Relaxed structures from a DFT study of the recoil ejection of Cu from the surface of bare Cu(111)

They can include metastable forms, forms that only their symmetry keeps from distorting, and reference structures, such as a clean host or a free molecule. Many lattices were held, and may come from another functional. Learned potentials proposed many of the starting structures, and made any amorphous part.

A slab (60 Cu atoms), relaxed in r2SCAN with the first 24 atoms held:
60
Lattice="8.7209 0 0 -4.3604 7.5525 0 0 0 22.2" pbc="T T F"
Cu 2.907 0 2
Cu 7.267 0 2
Cu 0.727 1.259 2
Cu 5.087 1.259 2
Cu -1.454 2.517 2
Cu 2.907 2.517 2
Cu 0.727 3.776 2
Cu 5.087 3.776 2
Cu -1.453 5.035 2
Cu 2.907 5.035 2
Cu -3.634 6.294 2
Cu 0.727 6.294 2
Cu 1.454 0 4.055
Cu 5.814 0 4.055
Cu -0.727 1.259 4.055
Cu 3.634 1.259 4.055
Cu 1.454 2.517 4.055
Cu 5.814 2.517 4.055
Cu -0.727 3.776 4.055
Cu 3.634 3.776 4.055
Cu -2.907 5.035 4.055
Cu 1.454 5.035 4.055
Cu -0.727 6.294 4.055
Cu 3.634 6.294 4.055
Cu 2.178 1.255 6.11
Cu 6.538 1.255 6.11
Cu -0.002 2.513 6.11
Cu 4.358 2.514 6.11
Cu 2.178 3.772 6.11
Cu 6.538 3.772 6.11
Cu -0.003 5.031 6.11
Cu 4.358 5.031 6.11
Cu -2.183 6.29 6.11
Cu 2.178 6.29 6.11
Cu -0.002 7.548 6.11
Cu 4.358 7.548 6.11
Cu 0.724 1.254 8.155
Cu 5.084 1.254 8.155
Cu 2.904 2.513 8.155
Cu 7.265 2.513 8.155
Cu 0.724 3.772 8.155
Cu 5.084 3.772 8.155
Cu -1.456 5.031 8.155
Cu 2.904 5.031 8.155
Cu 0.724 6.289 8.155
Cu 5.084 6.289 8.155
Cu -1.456 7.548 8.155
Cu 2.904 7.548 8.155
Cu 3.631 1.255 10.203
Cu 7.992 1.255 10.203
Cu 1.451 2.513 10.203
Cu 5.812 2.513 10.203
Cu -0.729 3.772 10.203
Cu 3.631 3.772 10.203
Cu 1.451 5.031 10.203
Cu 5.812 5.031 10.203
Cu -0.729 6.29 10.203
Cu 3.631 6.29 10.203
Cu -2.909 7.548 10.203
Cu 1.451 7.549 10.203
